Relaxed structures from a DFT study of the aqueous equilibrium [NbO(H3SiO4)(OH)2(H2O)2] ⇌ [NbO(H3SiO4)(OH)3(H2O)]⁻ + H⁺; ligand, in any protonation state: silicate

They can include metastable forms and fragments. Learned potentials proposed many of the starting structures.

A dissolved species (9 H, 1 Nb, 9 O and 1 Si atoms, singlet), relaxed in B3LYP-D4 in a continuum of water:
20
pbc="F F F"
Nb 1.098 0.862 -1.078
O 1.021 -0.494 0.401
Si 0.051 -1.391 1.305
O 0.797 -2.428 2.324
O -0.813 -2.312 0.246
O -0.913 -0.334 2.127
O 0.127 2.004 -2.349
O 2.068 2.214 -0.073
O -0.448 -0.625 -1.883
O 2.4 0.258 -2.053
O -0.817 1.676 0.211
H 1.237 -2.081 3.116
H -1.544 -2.875 0.543
H -1.601 -0.655 2.73
H 0.46 2.044 -3.259
H 1.577 2.749 0.57
H -1.237 -0.234 -2.291
H -0.757 -1.342 -1.281
H -1.634 1.842 -0.284
H -1.071 1.12 0.979

A dissolved species (7 H, 1 Nb, 8 O and 1 Si atoms, singlet), relaxed in B3LYP-D4 in a continuum of water:
17
pbc="F F F"
Nb -0.343 -1.302 1.123
O -0.221 0.579 0.564
Si -0.091 1.721 -0.56
O 0.792 2.95 0.057
O 0.655 0.959 -1.821
O -1.515 2.374 -1.037
O -1.295 -0.967 2.763
O 0.954 -2.53 1.891
O -1.472 -2.147 0.123
O 1.259 -1.362 -0.558
H 0.824 3.796 -0.414
H 0.849 1.421 -2.65
H -2.144 1.818 -1.522
H -2.218 -1.218 2.924
H 1.417 -3.212 1.38
H 1.4 -2.208 -1.013
H 1.149 -0.67 -1.251

A dissolved species (9 H, 1 Nb, 9 O and 1 Si atoms, singlet), relaxed in B3LYP-D4 in a continuum of water:
20
pbc="F F F"
Nb -1.183 0.269 -0.827
O -0.965 -0.727 0.856
Si 0.018 -0.613 2.135
O 0.158 0.947 2.613
O -0.509 -1.396 3.467
O 1.453 -1.235 1.597
O -0.236 1.858 -0.109
O -1.368 -1.246 -2.048
O 1.194 -0.492 -1.092
O -2.837 0.795 -0.733
O -0.624 1.294 -2.752
H -0.487 -2.364 3.482
H 2.232 -1.206 2.173
H 0.691 2.029 -0.336
H 0.073 1.57 1.861
H -0.568 -1.657 -2.412
H 1.541 -0.799 -0.226
H 1.814 0.191 -1.39
H 0.004 2.036 -2.736
H -0.402 0.747 -3.525

A dissolved species (7 H, 1 Nb, 8 O and 1 Si atoms, singlet), relaxed in B3LYP-D4 in a continuum of water:
17
pbc="F F F"
Nb 0.438 0.277 -1.699
O -0.119 0.811 0.107
Si -0.728 0.534 1.569
O -0.781 -1.114 1.689
O -2.207 1.226 1.646
O 0.146 1.173 2.797
O 0.816 -1.659 -0.443
O 2.182 -0.254 -2.366
O -0.837 -0.535 -2.538
O 0.444 2.052 -2.446
H -0.94 -1.544 2.543
H -2.668 1.262 2.498
H 1.033 0.821 2.971
H 0.221 -1.757 0.336
H 0.801 -2.502 -0.922
H 2.393 -1.161 -2.636
H -0.193 2.371 -3.105

A dissolved species (7 H, 1 Nb, 8 O and 1 Si atoms, singlet), relaxed in B3LYP-D4 in a continuum of water:
17
pbc="F F F"
Nb 0.393 -0.974 0.197
O 0.9 0.986 -0.12
Si -0.323 1.635 0.753
O -0.936 0.176 1.194
O -1.352 2.6 -0.072
O 0.127 2.611 1.984
O -0.971 -0.371 -1.643
O -0.798 -2.463 0.151
O 1.454 -1.474 1.688
O 1.661 -1.383 -1.174
H -1.776 2.224 -0.858
H 0.753 2.265 2.637
H 2.424 -1.448 1.731
H 2.07 -0.822 -1.851
H -0.504 0.116 -2.342
H -1.419 -1.106 -2.093
H -1.703 -2.573 -0.182

A dissolved species (9 H, 1 Nb, 9 O and 1 Si atoms, singlet), relaxed in B3LYP-D4 in a continuum of water:
20
pbc="F F F"
Nb 0.783 -0.515 0.066
O 0.217 1.004 -1.244
Si -1.188 0.337 -1.724
O -1.06 -0.985 -0.779
O -2.545 1.227 -1.458
O -1.192 0.05 -3.338
O 1.627 -0.63 1.876
O -0.586 0.895 1.521
O -0.058 -2.418 1.003
O 1.859 -1.447 -0.917
O 2.293 1.191 0.152
H -2.777 1.426 -0.538
H -2.033 0.069 -3.817
H 2.213 -1.391 2.01
H -0.296 0.892 2.447
H -0.688 1.83 1.284
H -0.971 -2.538 0.688
H -0.086 -2.414 1.974
H 1.935 1.993 -0.266
H 2.553 1.423 1.059

A dissolved species (9 H, 1 Nb, 9 O and 1 Si atoms, singlet), relaxed in B3LYP-D4 in a continuum of water:
20
pbc="F F F"
Nb -0.9 0.861 0.224
O 0.335 -0.396 1.077
Si 1.686 -1.28 0.878
O 1.366 -2.875 0.674
O 2.489 -0.645 -0.4
O 2.611 -1.317 2.229
O -1.092 -0.856 -1.368
O -0.703 2.156 1.617
O -2.515 -0.003 0.809
O 0.678 1.222 -0.963
O -1.886 1.985 -1.012
H 0.821 -3.135 -0.083
H 2.951 -0.479 2.577
H -0.548 -0.73 -2.162
H -1.982 -1.077 -1.687
H -1.166 3.009 1.616
H -3.108 -0.638 0.381
H 1.969 0.109 -0.792
H 0.558 1.591 -1.85
H -1.565 2.499 -1.767

A dissolved species with 12 outer waters (33 H, 1 Nb, 21 O and 1 Si atoms, singlet), relaxed in B3LYP-D4 in a continuum of water:
56
pbc="F F F"
Nb 1.796 0.386 -1.701
O 1.496 -0.818 -0.141
Si 0.682 -1.344 1.137
O 1.468 -1.107 2.555
O 0.429 -2.959 0.987
O -0.761 -0.531 1.159
O 1.129 1.699 -3.021
O 2.952 1.634 -0.721
O 0.156 -0.82 -2.576
O 3.053 -0.426 -2.581
O -0.078 1.51 -0.49
H 1.554 -0.169 2.894
H -0.127 -3.371 1.707
H -1.415 -0.753 1.876
H 1.777 1.983 -3.712
H 2.562 2.219 -0.035
H -0.715 -0.395 -2.826
H -0.094 -1.699 -2.175
H -0.709 1.981 -1.08
H -0.587 0.895 0.083
O 1.698 1.386 3.444
H 0.98 1.6 4.058
H 1.579 2.007 2.681
O 3.137 2.524 -4.702
H 3.745 2.721 -3.945
H 2.973 3.38 -5.126
O 1.444 2.954 1.226
H 1.27 3.906 1.275
H 0.738 2.57 0.65
O -1.072 -3.782 3.069
H -0.394 -3.555 3.749
H -1.699 -3.026 3.09
O -1.299 2.684 -2.633
H -0.375 2.464 -2.938
H -1.441 3.626 -2.807
O 4.683 2.848 -2.455
H 4.081 2.457 -1.771
H 4.82 3.767 -2.177
O -2.775 -1.233 -0.728
H -3.539 -1.422 -0.143
H -2.072 -0.918 -0.121
O -4.746 -1.751 1.197
H -5.139 -2.639 1.206
H -5.498 -1.141 1.268
O -2.287 0.14 -3.068
H -2.631 -0.232 -2.224
H -2.16 1.101 -2.914
O -0.829 -3.096 -1.519
H -0.379 -3.227 -0.655
H -1.66 -2.629 -1.281
O 1.053 -2.903 4.621
H 0.831 -2.408 5.424
H 1.256 -2.215 3.943
O -2.595 -1.418 2.894
H -2.839 -0.942 3.703
H -3.427 -1.514 2.371

A dissolved species with 12 outer waters (33 H, 1 Nb, 21 O and 1 Si atoms, singlet), relaxed in B3LYP-D4 in a continuum of water:
56
pbc="F F F"
Nb 0.823 0.879 -0.724
O 1.126 -0.071 0.993
Si 0.486 -1.104 2.05
O 1.543 -1.564 3.218
O 0.003 -2.408 1.168
O -0.784 -0.349 2.757
O -0.308 1.435 -2.246
O 1.323 2.632 -0.152
O -0.227 -1.076 -1.186
O 2.28 0.362 -1.589
O -1.219 1.263 0.433
H 2.411 -1.908 2.859
H -0.315 -3.232 1.627
H -1.342 -0.851 3.411
H 0.094 1.24 -3.119
H 0.657 3.359 -0.011
H -1.163 -1.014 -1.53
H -0.232 -1.738 -0.456
H -2.103 1.282 -0.006
H -1.326 0.804 1.29
O 0.175 -3.362 4.84
H 0.821 -2.751 4.415
H 0.597 -3.698 5.644
O 3.317 -2.083 -0.694
H 2.607 -2.712 -0.894
H 2.968 -1.216 -1.002
O -0.814 -4.561 2.556
H -0.45 -4.32 3.439
H -0.352 -5.375 2.302
O -2.717 -0.883 -2.137
H -3.111 -0.066 -1.749
H -3.288 -1.608 -1.842
O 1.511 0.651 -4.322
H 1.967 0.437 -3.481
H 1.292 -0.211 -4.709
O -2.032 3.473 -2.002
H -2.191 3.964 -2.841
H -1.364 2.765 -2.204
O 4.814 1.464 -1.591
H 5.379 0.796 -2.006
H 3.915 1.063 -1.598
O -0.581 4.559 0.052
H -0.239 5.432 -0.193
H -1.147 4.279 -0.711
O -2.547 4.909 -4.317
H -2.413 4.383 -5.121
H -1.938 5.659 -4.415
O 3.801 -2.338 2.009
H 3.635 -2.233 1.037
H 4.032 -3.272 2.124
O -2.103 -1.807 4.593
H -1.373 -2.433 4.809
H -2.804 -2.359 4.213
O -3.533 1.486 -0.996
H -4.375 1.716 -0.576
H -3.186 2.313 -1.422

A dissolved species (8 H, 1 Nb, 9 O and 1 Si atoms, charge -1, singlet), relaxed in B3LYP-D4 in a continuum of water:
19
pbc="F F F"
Nb 1.286 0.128 0.926
O -1.269 1.524 -1.475
Si -0.391 0.235 -2.001
O 0.909 0.083 -1.063
O 0.086 0.449 -3.559
O -1.329 -1.126 -2
O 0.818 0.119 2.869
O 1.756 -1.8 0.902
O 0.032 1.765 0.805
O 2.884 0.826 0.963
O -1.055 -0.965 0.905
H -1.563 -1.393 -1.092
H -0.59 0.469 -4.253
H 1.082 -2.491 0.824
H -0.36 2.039 1.646
H -1.727 -0.369 1.274
H 1.481 0.491 3.47
H -1.124 -1.776 1.434
H -0.927 1.792 -0.573

A dissolved species (6 H, 1 Nb, 8 O and 1 Si atoms, charge -1, singlet), relaxed in B3LYP-D4 in a continuum of water:
16
pbc="F F F"
Nb -1.184 -1.109 0.005
O 1.735 1.718 -2.144
Si 1.158 1.349 -0.648
O -0.208 0.491 -0.698
O 2.257 0.493 0.221
O 0.957 2.86 -0.03
O -1.905 -2.357 1.344
O -1.517 -2.003 -1.462
O 0.666 -1.547 0.736
O -2.694 0.122 0.429
H 1.952 0.98 -2.733
H 0.646 2.93 0.884
H -1.786 -2.207 2.295
H 0.76 -2.345 1.275
H -2.687 0.988 -0.006
H 1.85 -0.364 0.532

A dissolved species (4 H, 1 Nb, 7 O and 1 Si atoms, charge -1, singlet), relaxed in B3LYP-D4 in a continuum of water:
13
pbc="F F F"
Nb 1.108 0.608 0.665
O -0.013 -1.134 0.526
Si -0.595 -0.864 -0.975
O -2.236 -0.895 -1.075
O -0.093 -1.917 -2.129
O 0.12 0.587 -1.165
O 1.1 2.561 0.529
O 0.921 0.475 2.608
O 2.767 0.168 0.362
H -2.738 -0.419 -0.397
H -0.668 -2.66 -2.365
H 0.278 3.055 0.386
H 0.049 0.435 3.03

A dissolved species (6 H, 1 Nb, 8 O and 1 Si atoms, charge -1, singlet), relaxed in B3LYP-D4 in a continuum of water:
16
pbc="F F F"
Nb 0.412 0.126 -1.084
O -1.097 -0.523 2.578
Si -0.934 -1.087 1.041
O 0.629 -1.116 0.597
O -1.456 -0.097 -0.14
O -1.704 -2.547 1.074
O -0.206 1.823 -1.88
O 0.716 1.83 0.73
O 2.373 0.392 -1.08
O 0.245 -0.99 -2.41
H -1.893 -0.766 3.074
H -1.839 -2.993 0.224
H -0.52 1.8 -2.797
H 0.99 2.698 0.394
H 1.389 1.588 1.385
H 2.895 -0.135 -1.704

A dissolved species (6 H, 1 Nb, 8 O and 1 Si atoms, charge -1, singlet), relaxed in B3LYP-D4 in a continuum of water:
16
pbc="F F F"
Nb 0.679 1.204 -0.33
O -0.088 -0.379 0.655
Si -0.934 -1.688 0.256
O -1.112 -1.776 -1.376
O -0.209 -3.111 0.653
O -2.388 -1.577 1.023
O -0.717 2.25 0.636
O 2.448 0.462 0.214
O 0.176 0.699 -1.939
O 1.568 2.898 -0.819
H -0.76 -0.986 -1.842
H -0.167 -3.354 1.59
H -3.005 -2.319 0.945
H -0.707 3.211 0.515
H 3.232 0.984 -0.013
H 1.987 3.481 -0.168

A dissolved species (4 H, 1 Nb, 7 O and 1 Si atoms, charge -1, singlet), relaxed in B3LYP-D4 in a continuum of water:
13
pbc="F F F"
Nb -0.317 -1.304 0.003
O -0.944 0.645 -0.429
Si 0.171 1.398 0.492
O 0.927 0.038 0.978
O 1.09 2.495 -0.321
O -0.416 2.229 1.781
O -1.358 -1.813 -1.58
O 1.241 -2.439 -0.332
O -1.269 -1.992 1.288
H 1.446 2.232 -1.183
H -0.571 3.181 1.688
H -1.272 -1.333 -2.418
H 1.271 -3.337 0.034

A dissolved species (4 H, 1 Nb, 7 O and 1 Si atoms, charge -1, singlet), relaxed in B3LYP-D4 in a continuum of water:
13
pbc="F F F"
Nb 0.616 0.832 -1.647
O -1.873 0.174 0.829
Si -0.54 -0.762 1.034
O 0.229 -0.456 2.454
O 0.53 -0.451 -0.144
O -1.112 -2.301 1.023
O 0.607 -0.029 -3.197
O -0.919 1.726 -1.472
O 2.116 2.085 -1.511
H -1.79 0.842 0.115
H -0.234 -0.655 3.281
H -0.524 -3.011 1.322
H 2.894 2.006 -2.086

A dissolved species (8 H, 1 Nb, 9 O and 1 Si atoms, charge -1, singlet), relaxed in B3LYP-D4 in a continuum of water:
19
pbc="F F F"
Nb -0.664 0.642 -0.622
O 0.921 -0.55 -0.551
Si 1.446 -1.599 0.579
O 0.281 -2.738 0.782
O 1.762 -0.739 1.944
O 2.785 -2.445 0.168
O 0.013 2.415 -1.237
O 0.038 1.19 1.205
O -1.661 -1.031 -0.1
O -0.93 0.377 -2.543
O -2.427 1.437 -0.136
H 3.645 -2.004 0.237
H 1.208 0.084 1.939
H -2.473 2.4 -0.24
H -2.597 -0.975 0.141
H -0.641 0.984 -3.239
H -0.598 -2.358 0.535
H -0.429 1.893 1.679
H 0.321 3.016 -0.543

A dissolved species with 12 outer waters (32 H, 1 Nb, 21 O and 1 Si atoms, charge -1, singlet), relaxed in B3LYP-D4 in a continuum of water:
55
pbc="F F F"
Nb 0.751 0.909 1.728
O -1.659 2.93 -0.371
Si -1.256 1.432 -0.935
O 0.122 0.945 -0.238
O -1.195 1.579 -2.554
O -2.445 0.345 -0.554
O 0.694 0.607 3.713
O 1.519 -0.891 1.472
O -0.677 2.294 2.068
O 2.209 1.87 1.559
O -1.39 -0.521 1.797
H -2.282 -0.069 0.329
H -0.761 0.862 -3.114
H 0.96 -1.698 1.45
H -1.444 2.041 2.603
H -1.72 -0.461 2.726
H 1.506 0.183 4.074
H -1.147 -1.463 1.645
H -1.396 2.981 0.584
O -1.655 3.739 -4.186
H -1.54 2.939 -3.619
H -2.587 3.723 -4.452
O 1.66 -0.736 -1.778
H 2.509 -0.891 -1.313
H 1.156 -0.118 -1.192
O 4.532 0.538 2.287
H 3.777 1.123 2.043
H 4.52 -0.128 1.569
O 0.009 -0.261 -3.992
H 0.752 -0.464 -3.385
H -0.58 -1.057 -3.929
O 3.769 -1.191 0.098
H 2.94 -1.157 0.654
H 4.055 -2.117 0.119
O -1.236 5.279 -1.85
H -1.383 4.889 -2.738
H -1.353 4.506 -1.257
O -0.32 -2.945 1.135
H -0.161 -3.089 0.167
H -0.337 -3.819 1.551
O -1.783 -0.024 4.459
H -0.816 0.191 4.339
H -1.808 -0.787 5.055
O -1.586 -2.451 -3.573
H -1.022 -2.755 -2.827
H -2.383 -2.055 -3.146
O 0.228 -3.04 -1.523
H 0.791 -2.226 -1.626
H 0.801 -3.783 -1.767
O 3.185 -0.465 4.51
H 3.175 -1.432 4.461
H 3.714 -0.178 3.725
O -3.745 -1.196 -2.392
H -3.316 -0.648 -1.69
H -4.349 -1.787 -1.918

A dissolved species with 12 outer waters (32 H, 1 Nb, 21 O and 1 Si atoms, charge -1, singlet), relaxed in B3LYP-D4 in a continuum of water:
55
pbc="F F F"
Nb 1.081 0.561 1.117
O -1.616 0.848 -1.427
Si -0.514 -0.339 -1.77
O 0.49 -0.43 -0.505
O 0.37 0 -3.099
O -1.333 -1.727 -2.076
O 0.978 1.598 2.874
O 1.863 -1.003 2.022
O -0.299 1.976 0.54
O 2.556 1.283 0.452
O -0.838 -0.477 2.102
H -2.058 -2.001 -1.438
H -0.067 -0.018 -3.99
H 2.847 -1.047 2.136
H -0.813 2.432 1.232
H -1.679 0.027 2.237
H 1.205 1.087 3.665
H -1.097 -1.411 1.931
H -1.248 1.425 -0.689
O 2.974 2.305 -2.026
H 3.77 2.855 -1.986
H 2.9 1.901 -1.125
O 5.005 1.472 1.566
H 5.66 1.59 0.862
H 4.126 1.482 1.108
O 0.589 3.735 -1.414
H 0.269 3.139 -0.697
H 1.424 3.314 -1.709
O -3.234 -2.394 -0.358
H -3.584 -1.5 -0.145
H -2.684 -2.664 0.413
O -1.478 -3.113 1.63
H -1.713 -3.612 2.426
H -0.539 -3.36 1.413
O -1.291 2.985 3.066
H -0.405 2.529 3.129
H -1.116 3.934 3.147
O -3.92 0.307 -0.09
H -4.708 0.643 -0.544
H -3.152 0.539 -0.67
O -2.093 -2.439 -4.606
H -1.813 -2.255 -3.676
H -1.634 -3.257 -4.85
O 1.128 -3.426 1.04
H 1.599 -4.098 1.555
H 1.43 -2.555 1.412
O -0.892 -0.148 -5.498
H -1.338 -1.016 -5.324
H -0.279 -0.317 -6.229
O 4.579 -1.108 2.395
H 4.852 -0.207 2.091
H 4.989 -1.72 1.766
O -3.122 0.956 2.482
H -2.661 1.815 2.571
H -3.466 0.903 1.562

A dissolved species with 12 outer waters (30 H, 1 Nb, 20 O and 1 Si atoms, charge -1, singlet), relaxed in B3LYP-D4 in a continuum of water:
52
pbc="F F F"
Nb -1.896 -0.832 0.294
O 1.326 1.67 -1.556
Si 0.437 1.661 -0.18
O -0.883 0.733 -0.356
O 1.294 1.035 1.083
O 0.097 3.232 0.101
O -2.66 -2.07 1.643
O -1.997 -1.858 -1.152
O -0.137 -1.202 1.293
O -3.504 0.247 0.493
H 1.497 0.769 -1.972
H 0.079 3.574 1.041
H -2.285 -2.985 1.681
H -0.216 -1.757 2.083
H -4.334 -0.208 0.749
H 0.908 0.164 1.371
O 1.712 -0.735 -2.561
H 0.843 -0.978 -2.965
H 1.787 -1.319 -1.77
O 1.351 5.305 -1.321
H 2.174 4.828 -1.55
H 0.839 4.62 -0.838
O 3.441 3.395 -1.622
H 4.059 3.194 -2.34
H 2.737 2.701 -1.661
O 2.608 2.808 2.75
H 2.205 2.083 2.22
H 3.235 3.241 2.121
O -1.464 -4.558 1.576
H -1.042 -4.495 0.681
H -2.058 -5.322 1.523
O -0.787 -1.331 -3.544
H -1.265 -1.54 -2.705
H -0.828 -2.148 -4.065
O 4.301 4.015 0.917
H 5.216 3.711 1.015
H 4.041 3.754 0
O 1.723 -2.343 -0.308
H 1.1 -1.902 0.329
H 2.54 -2.506 0.187
O -3.967 -3.863 -1.069
H -3.802 -4.299 -0.219
H -3.293 -3.149 -1.103
O -5.351 -1.721 1.51
H -5.675 -2.24 0.757
H -4.408 -2.004 1.617
O 0.288 4.209 2.568
H 1.153 3.759 2.763
H -0.338 3.851 3.215
O -0.347 -4.133 -0.906
H 0.501 -3.675 -0.716
H -0.956 -3.389 -1.101

A dissolved species with 12 outer waters (30 H, 1 Nb, 20 O and 1 Si atoms, charge -1, singlet), relaxed in B3LYP-D4 in a continuum of water:
52
pbc="F F F"
Nb -1.578 -0.68 0.045
O 1.751 2.104 -1.403
Si 0.984 1.624 -0.034
O -0.445 0.935 -0.311
O 1.935 0.527 0.755
O 0.78 2.976 0.875
O -2.541 -2.084 1.014
O -1.531 -1.439 -1.571
O 0.017 -1.182 1.175
O -3.104 0.511 0.234
H 1.947 1.392 -2.077
H 1.608 3.456 1.164
H -2.525 -2.177 1.996
H 0.033 -2.034 1.657
H -3.096 1.425 -0.149
H 1.361 -0.245 1.048
O -0.004 -3.675 2.552
H 0.772 -4.179 2.836
H -0.411 -4.176 1.8
O 2.156 0.116 -3.125
H 1.246 -0.131 -3.437
H 2.645 0.362 -3.925
O -2.18 -2.488 3.732
H -2.786 -3.135 4.124
H -1.372 -3 3.498
O 3.914 1.524 2.379
H 3.69 1.352 3.306
H 3.201 1.084 1.856
O -1.411 -4.553 0.376
H -1.91 -3.717 0.538
H -0.79 -4.313 -0.348
O 0.241 -3.583 -1.684
H 1.097 -3.296 -1.333
H -0.311 -2.767 -1.697
O -1.449 4.531 0.747
H -1.799 4.593 1.649
H -0.631 3.98 0.828
O -3.203 -3.575 -2.206
H -2.642 -2.792 -2.006
H -2.923 -4.227 -1.545
O -0.394 -0.482 -3.833
H -0.835 -0.838 -3.019
H -0.465 -1.195 -4.486
O 3.131 4.065 1.543
H 3.516 3.234 1.908
H 3.481 4.12 0.623
O -3.087 3.024 -0.838
H -2.531 3.602 -0.256
H -3.968 3.428 -0.83
O 3.794 3.945 -1.156
H 3.06 3.31 -1.334
H 3.563 4.742 -1.657
